Relaxed crystal structures

Pd2MnAl (Fm-3m), relaxed in r2SCAN:
{"group": "Fm-3m", "cell": {"a": 6.151}, "sites": [["Pd", "8c", 0.25, 0.25, 0.25], ["Mn", "4a", 0, 0, 0], ["Al", "4b", 0.5, 0.5, 0.5]]}

MnFe6PtN2 (Fm-3m), relaxed in r2SCAN:
{"group": "Fm-3m", "cell": {"a": 7.671}, "sites": [["Pt", "4a", 0, 0, 0], ["Mn", "4b", 0.5, 0.5, 0.5], ["Fe", "24d", 0, 0.25, 0.25], ["N", "8c", 0.25, 0.25, 0.25]]}

MnCo4Be (P4/nmm), relaxed in r2SCAN:
{"group": "P4/nmm", "origin": 1, "cell": {"a": 3.908, "c": 8.302}, "sites": [["Co", "2a", 0, 0, 0], ["Co", "4f", 0, 0, 0.3359], ["Co", "2c", 0, 0.5, 0.5039], ["Mn", "2c", 0, 0.5, 0.1593], ["Be", "2c", 0, 0.5, 0.8425]]}

MnCoRh3Be (P4/nmm), relaxed in r2SCAN:
{"group": "P4/nmm", "origin": 1, "cell": {"a": 4.024, "c": 9.19}, "sites": [["Rh", "2a", 0, 0, 0], ["Rh", "4f", 0, 0, 0.3546], ["Be", "2c", 0, 0.5, 0.4999], ["Mn", "2c", 0, 0.5, 0.1776], ["Co", "2c", 0, 0.5, 0.8224]]}

Mn5FeZn2C2 (P4/mmm), relaxed in r2SCAN:
{"group": "P4/mmm", "cell": {"a": 3.996, "c": 7.733}, "sites": [["Zn", "1a", 0, 0, 0], ["Zn", "1b", 0, 0, 0.5], ["Fe", "1c", 0.5, 0.5, 0], ["Mn", "1d", 0.5, 0.5, 0.5], ["Mn", "4i", 0, 0.5, 0.2421], ["C", "2h", 0.5, 0.5, 0.2447]]}

Mn3Co13Be2Si2 (P4/mmm), relaxed in r2SCAN:
{"group": "P4/mmm", "cell": {"a": 3.941, "c": 13.837}, "sites": [["Be", "2f", 0, 0.5, 0], ["Co", "2g", 0, 0, 0.0882], ["Co", "2h", 0.5, 0.5, 0.089], ["Co", "4i", 0, 0.5, 0.1877], ["Mn", "2g", 0, 0, 0.2921], ["Si", "2h", 0.5, 0.5, 0.2948], ["Co", "4i", 0, 0.5, 0.397], ["Co", "1b", 0, 0, 0.5], ["Mn", "1d", 0.5, 0.5, 0.5]]}

MnFe6PtN2 (P4/mmm), relaxed in r2SCAN:
{"group": "P4/mmm", "cell": {"a": 3.832, "c": 7.705}, "sites": [["Pt", "1a", 0, 0, 0], ["Fe", "1b", 0, 0, 0.5], ["Mn", "1c", 0.5, 0.5, 0], ["Fe", "1d", 0.5, 0.5, 0.5], ["Fe", "4i", 0, 0.5, 0.267], ["N", "2h", 0.5, 0.5, 0.2521]]}

MnFe6PtN2 (P4/mmm), relaxed in r2SCAN:
{"group": "P4/mmm", "cell": {"a": 3.825, "c": 15.495}, "sites": [["Fe", "2f", 0, 0.5, 0], ["N", "1c", 0.5, 0.5, 0], ["Pt", "2g", 0, 0, 0.1277], ["Mn", "2h", 0.5, 0.5, 0.129], ["Fe", "4i", 0, 0.5, 0.2615], ["N", "2h", 0.5, 0.5, 0.2552], ["Fe", "2g", 0, 0, 0.3803], ["Fe", "2h", 0.5, 0.5, 0.3785], ["Fe", "2e", 0, 0.5, 0.5], ["N", "1d", 0.5, 0.5, 0.5]]}

MnFe6PtN2 (I4/mmm), relaxed in r2SCAN:
{"group": "I4/mmm", "cell": {"a": 3.822, "c": 15.525}, "sites": [["Pt", "2a", 0, 0, 0], ["Mn", "2b", 0, 0, 0.5], ["Fe", "8g", 0, 0.5, 0.1336], ["Fe", "4e", 0, 0, 0.2435], ["N", "4e", 0, 0, 0.3741]]}

MnFe6PtN2 (P4/mmm), relaxed in PBE:
{"group": "P4/mmm", "cell": {"a": 3.818, "c": 7.725}, "sites": [["Mn", "1a", 0, 0, 0], ["Fe", "1b", 0, 0, 0.5], ["Fe", "1d", 0.5, 0.5, 0.5], ["Fe", "4i", 0, 0.5, 0.2658], ["Pt", "1c", 0.5, 0.5, 0], ["N", "2g", 0, 0, 0.2538]]}

MnFe6PtN2 (I4/mmm), relaxed in r2SCAN:
{"group": "I4/mmm", "cell": {"a": 3.824, "c": 30.955}, "sites": [["Fe", "2a", 0, 0, 0], ["Fe", "2b", 0, 0, 0.5], ["Fe", "8g", 0, 0.5, 0.0582], ["N", "4e", 0, 0, 0.062], ["Mn", "4e", 0, 0, 0.1248], ["Pt", "4e", 0, 0, 0.375], ["N", "4e", 0, 0, 0.1879], ["Fe", "8g", 0, 0.5, 0.1917], ["Fe", "4e", 0, 0, 0.2533]]}
